Relaxed crystal structures

CuMg2GaS4 (I-42m), relaxed in r2SCANh:
{"group": "I-42m", "cell": {"a": 5.494, "c": 10.908}, "sites": [["Cu", "2a", 0, 0, 0], ["Mg", "4d", 0, 0.5, 0.25], ["Ga", "2b", 0, 0, 0.5], ["S", "8i", 0.2451, 0.2451, 0.3837]]}

Cu2MgSiS4 (Pmn21), relaxed in r2SCANh:
{"group": "Pmn2_1", "cell": {"a": 7.546, "b": 6.415, "c": 6.172}, "sites": [["Cu", "4b", 0.2522, 0.3232, 0], ["Mg", "2a", 0, 0.8442, 0.9895], ["Si", "2a", 0, 0.1778, 0.4921], ["S", "2a", 0, 0.8604, 0.3883], ["S", "2a", 0, 0.1942, 0.8379], ["S", "4b", 0.228, 0.3367, 0.3704]]}

CuB6S3 (F4132), relaxed in r2SCANh:
{"group": "F4_132", "cell": {"a": 12.801}, "sites": [["Cu", "16d", 0.625, 0.625, 0.625], ["B", "96h", 0.0681, -0.0002, 0.1134], ["S", "48g", 0.125, 0.003, 0.247]]}

Cu4B12S7 (I212121), relaxed in r2SCANh:
{"group": "I2_12_12_1", "cell": {"a": 9.498, "b": 9.299, "c": 13.385}, "sites": [["Cu", "8d", 0.849, 0.3952, 0.6364], ["Cu", "8d", 0.1494, 0.4042, 0.6346], ["B", "8d", 0.0656, 0.3185, 0.2309], ["B", "8d", 0.0683, 0.3163, 0.0129], ["B", "8d", 0.0445, 0.4291, 0.1242], ["B", "8d", 0.1744, 0.2928, 0.1208], ["B", "8d", 0.8956, 0.361, 0.1881], ["B", "8d", 0.8914, 0.3599, 0.0561], ["S", "8d", 0.1151, 0.3828, 0.3586], ["S", "8d", 0.1371, 0.3537, 0.8825], ["S", "4a", 0.2213, 0, 0.25], ["S", "4b", 0.25, 0.0218, 0], ["S", "4c", 0, 0.25, 0.5733]]}

Cu2B6S3 (I4122), relaxed in r2SCANh:
{"group": "I4_122", "cell": {"a": 9.074, "c": 13.374}, "sites": [["Cu", "8d", 0.1287, 0.1287, 0], ["Cu", "8e", 0.1311, 0.8689, 0], ["B", "16g", 0.0459, 0.1821, 0.5016], ["B", "16g", 0.0687, 0.069, 0.3916], ["B", "16g", 0.1114, 0.6126, 0.6844], ["S", "8f", 0.7393, 0.25, 0.125], ["S", "16g", 0.1198, 0.1253, 0.7383]]}

Cu2B6S3 (F4132), no spin, relaxed in r2SCANh:
{"group": "F4_132", "cell": {"a": 12.936}, "sites": [["Cu", "32e", 0.4343, 0.4343, 0.4343], ["B", "96h", 0.0671, 0.0011, 0.1126], ["S", "48g", 0.125, 0.0047, 0.2453]]}

CuBS2 (Pca21), relaxed in r2SCANh:
{"group": "Pca2_1", "cell": {"a": 5.727, "b": 7.032, "c": 11.19}, "sites": [["Cu", "4a", 0.8875, 0.3787, 0], ["Cu", "4a", 0.2326, 0.873, 0.2532], ["B", "4a", 0.873, 0.8755, -0.001], ["B", "4a", 0.2364, 0.3755, 0.2496], ["S", "4a", 0.8644, 0.8486, 0.1745], ["S", "4a", 0.9135, 0.4018, 0.2004], ["S", "4a", 0.2523, 0.3488, 0.4226], ["S", "4a", 0.2986, 0.8997, 0.4516]]}
